Relaxed crystal structures

Ru2ZrSn (Fm-3m), relaxed in r2SCAN+rVV10:
{"group": "Fm-3m", "cell": {"a": 6.415}, "sites": [["Zr", "4a", 0, 0, 0], ["Sn", "4b", 0.5, 0.5, 0.5], ["Ru", "8c", 0.25, 0.25, 0.25]]}

Zr2Ru4SnGe (P4/mmm), relaxed in r2SCAN+rVV10:
{"group": "P4/mmm", "cell": {"a": 4.47, "c": 6.331}, "sites": [["Sn", "1a", 0, 0, 0], ["Ge", "1d", 0.5, 0.5, 0.5], ["Zr", "1c", 0.5, 0.5, 0], ["Zr", "1b", 0, 0, 0.5], ["Ru", "4i", 0, 0.5, 0.2565]]}

ZrFeRuSn (F-43m), relaxed in r2SCAN+rVV10:
{"group": "F-43m", "cell": {"a": 6.337}, "sites": [["Zr", "4a", 0, 0, 0], ["Sn", "4b", 0.5, 0.5, 0.5], ["Ru", "4c", 0.25, 0.25, 0.25], ["Fe", "4d", 0.75, 0.75, 0.75]]}

ZrNbRu4InSn (P4/mmm), relaxed in r2SCAN+rVV10:
{"group": "P4/mmm", "cell": {"a": 4.505, "c": 6.368}, "sites": [["Sn", "1a", 0, 0, 0], ["In", "1d", 0.5, 0.5, 0.5], ["Zr", "1c", 0.5, 0.5, 0], ["Nb", "1b", 0, 0, 0.5], ["Ru", "4i", 0, 0.5, 0.2551]]}

ZrTiRu4Sn2 (P4/mmm), relaxed in r2SCAN+rVV10:
{"group": "P4/mmm", "cell": {"a": 4.47, "c": 6.336}, "sites": [["Sn", "1a", 0, 0, 0], ["Sn", "1d", 0.5, 0.5, 0.5], ["Zr", "1c", 0.5, 0.5, 0], ["Ti", "1b", 0, 0, 0.5], ["Ru", "4i", 0, 0.5, 0.2577]]}

ZrRuOsSn (F-43m), relaxed in r2SCAN+rVV10:
{"group": "F-43m", "cell": {"a": 6.436}, "sites": [["Zr", "4a", 0, 0, 0], ["Sn", "4b", 0.5, 0.5, 0.5], ["Ru", "4c", 0.25, 0.25, 0.25], ["Os", "4d", 0.75, 0.75, 0.75]]}

Ru2TiSn (P63/mmc), relaxed in r2SCAN+rVV10:
{"group": "P6_3/mmc", "cell": {"a": 4.352, "c": 8.132}, "sites": [["Sn", "2a", 0, 0, 0], ["Ti", "2c", "1/3", "2/3", 0.25], ["Ru", "4f", "1/3", "2/3", 0.6024]]}

Ru2TiSn (I4/mmm), relaxed in r2SCAN+rVV10:
{"group": "I4/mmm", "cell": {"a": 4.392, "c": 12.581}, "sites": [["Ti", "4e", 0, 0, 0.1249], ["Sn", "4e", 0, 0, 0.3733], ["Ru", "4c", 0, 0.5, 0], ["Ru", "4d", 0, 0.5, 0.25]]}
